Relaxed surfaces of AlSi5B23 (P1)

Miller indices refer to the conventional cell with roughly a = 6.3 Å, b = 6.3 Å, c = 8.4 Å, alpha = 89.5°, beta = 89.2°, gamma = 120.8°. A slab's termination, or an adsorbate's site, needn't be the most stable one. Unless it was free, the lattice is the bulk crystal's, which may come from another functional.

A (1-10) slab (2 Al, 46 B and 10 Si atoms), relaxed in r2SCAN+rVV10 with the first 29 atoms held:
58
Lattice="6.1852 0 0 -0.1958 8.3743 0 0 0 23.0426" pbc="T T F"
B 0.817 5.604 9.24
B 5.074 5.587 9.25
B 1.976 6.96 9.207
B 3.897 6.976 9.211
B 4.562 0.256 9.639
B 1.304 3.953 9.64
B 1.669 0.2 9.654
B 4.634 3.923 9.668
B 3.124 1.232 9.867
B 6.088 2.89 9.909
B 2.922 7.913 10.427
B 6.062 4.657 10.455
Si 0.02 0.907 10.562
Si 2.972 3.12 10.631
Al 2.972 5.512 10.631
Si 6.043 5.095 12.415
Si 2.923 7.461 12.412
B 0.096 0.323 12.476
B 2.91 3.77 12.57
B 2.91 5.462 13.115
B -0.13 7.009 13.093
B 4.62 7.951 13.298
B 1.277 8.063 13.349
B 1.482 4.428 13.393
B 4.369 4.497 13.355
Si 5.146 1.508 13.615
B 1.036 1.354 13.754
B 2.02 2.771 13.786
B 3.82 2.902 13.76
Si -0.155 7.354 6.937
Si 2.938 5.136 6.965
B 3.205 0.284 7.229
B 5.992 3.879 7.33
B 2.981 7.034 7.636
B 5.996 5.508 7.681
B 1.529 7.98 7.789
B 1.259 4.521 7.877
B 4.557 4.455 7.928
B 4.427 8.078 7.874
Si 2.047 1.538 8.163
B 4.136 1.37 8.291
B 5.116 2.784 8.32
B 0.724 2.911 8.297
B 1.974 5.594 14.695
B 3.906 5.601 14.699
B 0.82 6.91 14.676
B 5.032 6.904 14.684
B 1.466 0.247 15.108
B 1.539 3.907 15.062
B 4.407 3.946 15.102
B 4.728 0.212 15.166
B 0.018 1.253 15.343
B 2.987 2.927 15.26
B -0.18 7.951 15.603
B 2.958 4.618 15.857
Si 3.053 1.026 16.031
Si 6.085 3.162 16.027
Al 2.023 3.408 17.329

A (1-11) slab (3 Al, 69 B and 15 Si atoms), relaxed in r2SCAN+rVV10 with the first 32 atoms held:
87
Lattice="6.1852 0 0 2.8932 9.9813 0 0 0 27.5492" pbc="T T F"
B 6.916 5.154 11.441
B 5.116 5.058 11.534
B 3.192 2.292 11.774
B 4.634 6.74 12.029
B 7.489 6.75 11.99
Al 2.972 8.597 11.967
Si 2.057 3.907 12.081
B 4.132 3.854 12.281
B 6.062 7.785 12.288
Si 6.215 1.222 12.395
B 6.088 6.007 12.795
B 1.727 2.116 12.87
B 4.569 2.238 12.851
B 3.162 1.215 13.213
Si 2.972 6.594 13.274
B 3.124 4.595 13.666
Si 6.043 9.223 13.69
B 4.562 3.653 14.007
B 1.669 3.614 14.051
B 2.91 9.912 14.076
Si 6.205 4.703 14.425
B 2.91 8.197 14.544
B 2.172 2.018 14.558
B 4.093 2.034 14.552
B 4.369 9.235 14.804
B 7.667 9.198 14.873
B 3.118 3.482 15.059
B 1.013 0.9 15.327
B 5.27 0.891 15.344
B 3.82 8.12 16.015
B 8.205 8.024 16.108
B 6.281 5.258 16.347
Si 5.027 1.068 7.263
B 1.736 2.318 7.271
Al 6.043 5.581 7.279
B 1.526 3.925 7.457
B 2.97 9.454 7.465
B 1.047 0.858 7.687
B 4.363 4.126 7.812
B 2.88 4.834 7.78
Si 6.036 8.015 7.794
B 7.669 9.12 8.204
B 4.43 9.183 8.246
B 2.95 3.202 8.267
B 2.964 8.228 8.632
Si 6.064 3.605 8.742
B 6.203 1.601 9.013
Si 2.949 6.283 9.137
B 4.73 0.64 9.346
B 1.489 0.648 9.425
B 6.005 6.992 9.548
Si 3.109 1.727 9.818
B 8.127 9.032 9.946
B 6.014 5.249 9.987
B 3.887 9.036 9.974
B 7.457 6.283 10.244
B 4.584 6.245 10.307
B 6.187 0.51 10.419
B 5.065 7.908 10.797
B 6.999 7.925 10.765
Al 3.169 1.518 16.539
Si 5.149 6.866 16.635
B 4.405 9.714 16.566
B 7.713 9.7 16.604
B 7.223 6.813 16.84
B 6.256 0.772 16.862
Si 3.121 4.231 16.918
B 2.989 9.006 17.333
B 4.815 5.078 17.422
B 7.66 5.192 17.404
B 6.248 4.148 17.763
Si 6.076 9.501 17.893
B 6.209 7.531 18.249
Si 6.239 2.164 18.309
B 3.128 2.764 18.335
B 4.757 6.546 18.639
B 7.641 6.577 18.593
Si 3.098 7.643 18.824
B 3.133 1.136 19.026
B 7.203 4.884 19.135
B 5.245 4.867 19.152
B 1.753 2.13 19.282
B 4.519 2.135 19.261
B 6.205 6.258 19.4
B 2.252 3.777 19.638
B 4.021 3.767 19.644
B 3.138 2.414 20.155

A (101) slab (3 Al, 69 B and 15 Si atoms), relaxed in r2SCAN+rVV10 with the first 31 atoms held:
87
Lattice="6.2695 0 0 2.9756 9.8564 0 0 0 27.4022" pbc="T T F"
Si 2.933 9.192 11.303
B 7.757 5.616 11.53
B 2.379 4.072 11.838
B 6.118 1.211 11.947
B 6.809 4.156 11.922
Si 4.623 6.768 12.166
B 4.678 0.121 12.291
B 1.447 0.245 12.338
B 2.963 5.577 12.567
B 6.338 5.736 12.588
B 7.837 6.673 12.967
B 8.298 8.335 12.976
B 3.888 8.502 12.957
B 1.418 3.177 13.249
B 5.233 1.406 13.42
B 0.814 1.502 13.375
B 2.941 4.093 13.564
B 6.299 4.244 13.61
B 7.734 9.655 14.009
Si 4.653 3.214 14.138
B 4.381 9.795 14.081
B 6.926 5.743 14.217
B 2.457 5.724 14.288
B 2.981 8.731 14.439
B 1.529 4.25 14.649
B 6.138 0.606 14.787
Si 6.107 9.657 15.151
Al 1.563 1.901 15.472
Si 2.971 7.182 15.695
Si 6.148 6.356 15.873
B 4.703 2.78 16.099
B 3.07 4.166 7.263
B 4.088 5.42 7.262
B 4.141 8.088 7.353
B 5.078 6.692 7.481
B 2.187 2.797 7.625
B 4.169 3.02 7.839
B 5.779 8.274 7.887
Si 7.344 9.464 7.948
B 2.88 8.682 8.136
B 2.036 1.303 8.323
B 3.879 1.496 8.308
B 4.511 9.509 8.368
B 2.093 4.193 8.847
B 3.877 4.302 8.965
B 4.491 5.925 8.98
B 5.996 6.897 9.031
B 3.148 7.109 8.991
B 1.587 2.661 9.374
Si 7.744 6.024 9.496
B 4.452 2.729 9.567
B 5.547 8.546 9.684
B 3.7 8.602 9.659
B 3.028 1.696 9.883
B 4.595 7.134 10.17
B 2.94 3.397 10.296
Si 6.226 2.611 10.524
Si 3.048 0.166 11.122
Al 4.625 4.581 11.086
B 5.583 1.232 16.382
B 3.723 1.356 16.523
B 6.048 8.218 16.496
Si 1.603 3.938 16.749
B 4.594 7.111 16.912
B 7.654 7.257 16.858
B 6.196 2.722 17.116
B 3.323 2.947 17.234
B 7.118 5.673 17.51
B 4.835 3.836 17.577
B 5.276 5.516 17.602
B 4.63 0.345 17.78
B 7.067 8.532 17.886
B 5.219 8.395 17.994
B 6.14 1.229 18.106
B 3.291 1.458 18.267
Si 1.629 0.358 18.419
B 7.686 6.975 18.566
B 4.773 6.854 18.708
B 5.726 2.81 18.858
B 3.953 2.971 18.955
B 6.282 5.977 19.04
B 4.774 1.327 19.261
B 6.237 7.749 19.298
Si 3.06 6.729 19.73
Si 6.858 4.202 19.782
Si 2.837 4.393 19.951
Al 7.606 9.133 20.172

A (-111) slab (3 Al, 69 B and 15 Si atoms), relaxed in r2SCAN+rVV10 with the first 29 atoms held:
87
Lattice="6.1852 0 0 2.9004 10.0036 0 0 0 27.2185" pbc="T T F"
Al 6.068 3.633 11.524
Si 4.958 8.652 11.844
B 7.033 8.448 11.877
B 6.006 1.115 12.2
B 4.569 6.732 12.374
B 7.462 6.788 12.392
B 6.018 5.757 12.661
B 8.016 9.618 12.675
B 3.632 9.742 12.725
Si 2.954 2.311 12.793
B 6.024 7.481 13.115
B 4.578 1.218 13.249
B 1.28 1.297 13.254
Si 2.92 6.831 13.52
B 6.006 2.236 13.58
Si 6.019 4.296 14.079
B 2.803 8.849 14.054
B 2.967 3.545 14.404
B 7.535 9.846 14.414
B 4.204 9.886 14.407
B 2.996 5.298 14.806
Si 5.872 8.648 14.784
B 0.817 1.485 14.971
B 5.074 1.466 14.971
B 1.531 4.223 15.089
B 4.374 4.29 15.193
B 6.062 0.029 15.474
B 1.976 2.641 15.683
B 3.897 2.652 15.695
Si 5.043 1.479 6.943
Al 1.825 5.783 6.987
B 0.755 1.676 7.54
B 2.902 4.13 7.689
B 7.598 9.682 7.723
B 3.829 2.689 8.039
B 2.027 2.625 8.104
B 2.727 8.761 8.082
B 4.17 9.522 8.232
Si 6.038 5.339 8.279
B 6.089 0.47 8.454
B 4.359 4.274 8.64
B 1.497 4.207 8.754
Si 5.982 9.787 8.901
B 2.923 5.214 9.097
B 3.004 1.822 9.426
Si 2.915 7.248 9.439
B 4.41 2.849 9.783
B 1.544 2.795 9.862
B 6.064 6.535 9.881
Si 6.043 1.64 10.198
B 6.1 8.28 10.247
B 3.93 4.439 10.404
B 1.992 4.419 10.452
B 4.605 7.204 10.522
B 7.485 7.281 10.635
B 2.995 2.973 10.887
B 5.072 5.618 11.125
B 7.007 5.633 11.148
Al 2.981 0.674 16.044
B 3.936 5.458 16.418
Si 1.87 5.651 16.408
B 5.821 8.126 16.741
B 1.458 3.735 16.942
B 4.366 3.807 16.954
B 2.917 2.784 17.208
B 4.924 6.629 17.187
B 6.732 6.748 17.245
Si 2.762 9.215 17.353
B 2.923 4.477 17.698
B 4.406 8.233 17.766
B 7.263 8.304 17.787
Si 5.996 3.847 18.114
B 5.83 9.289 18.076
B 5.886 5.861 18.546
Si 2.913 1.367 18.653
B 4.446 6.852 18.923
B 7.296 6.88 18.935
B 5.952 0.726 19.163
Si 2.79 5.82 19.173
B 1.187 1.403 19.543
B 4.637 1.663 19.488
B 6.059 2.414 19.501
B 4.912 8.542 19.469
B 6.761 8.558 19.485
B 5.857 7.141 19.727
B 8.15 9.383 19.818
B 3.59 9.519 19.836
